Relaxed structures: I-42d MgGeP2(001) on I-43m Li3NbO4(100)

2 cells of MgGeP2(001) on 1 of Li3NbO4(100), with [110] along [001]; the film is strained by +2.9% and +2.9% in the plane and −4.2% along its normal. The learned potential PET-MAD placed the film on the substrate, for up to three pairs of terminations. DFT then relaxed up to 6 Å on each side of the interface, with the rest of the substrate held and the rest of the film rigid, and the same atoms of each slab alone.

The strained slab of I-42d MgGeP2(001) alone (14 Ge, 14 Mg and 28 P atoms), relaxed in r2SCAN+rVV10:
56
Lattice="8.3594 0 0 0 8.3594 0 0 0 32" pbc="T T F"
P 4.622 2.71 7.104
P 0.4 6.891 7.135
Mg 5.62 0.78 8.278
Mg 1.433 4.966 8.286
Ge 5.426 4.075 8.559
Ge 1.241 8.262 8.563
P 3.336 0.256 9.554
P 7.514 4.439 9.557
P 7.729 0.65 9.692
P 3.552 4.823 9.684
Mg 3.399 2.518 10.821
Mg 7.58 6.7 10.82
Ge 7.636 2.579 10.981
Ge 3.457 6.753 10.976
P 5.626 2.422 12.177
P 1.234 2.684 12.223
P 1.449 6.601 12.176
P 5.413 6.864 12.22
Mg 1.347 0.464 13.478
Ge 5.526 0.467 13.477
Ge 1.346 4.647 13.477
Mg 5.526 4.644 13.478
P 7.479 0.325 14.746
P 3.573 0.603 14.746
P 3.299 4.505 14.746
P 7.753 4.782 14.746
Ge 3.44 2.553 16.015
Mg 7.616 2.554 16.015
Mg 3.437 6.733 16.015
Ge 7.62 6.733 16.015
P 1.487 2.42 17.281
P 5.389 2.692 17.285
P 5.666 6.6 17.281
P 1.209 6.871 17.285
Ge 1.346 0.467 18.551
Mg 5.526 0.464 18.553
Mg 1.347 4.644 18.553
Ge 5.526 4.647 18.551
P 7.743 0.587 19.795
P 3.563 4.767 19.795
P 3.296 0.359 19.856
P 7.476 4.539 19.856
Ge 7.63 2.527 21.049
Ge 3.451 6.706 21.049
Mg 3.418 2.607 21.158
Mg 7.597 6.786 21.158
P 5.702 2.423 22.358
P 1.163 2.634 22.436
P 1.523 6.603 22.358
P 5.343 6.814 22.436
Ge 4.957 0.526 23.45
Ge 0.778 4.705 23.45
Mg 1.729 0.401 23.71
Mg 5.908 4.58 23.71
P 3.656 1.22 25.028
P 7.836 5.399 25.028
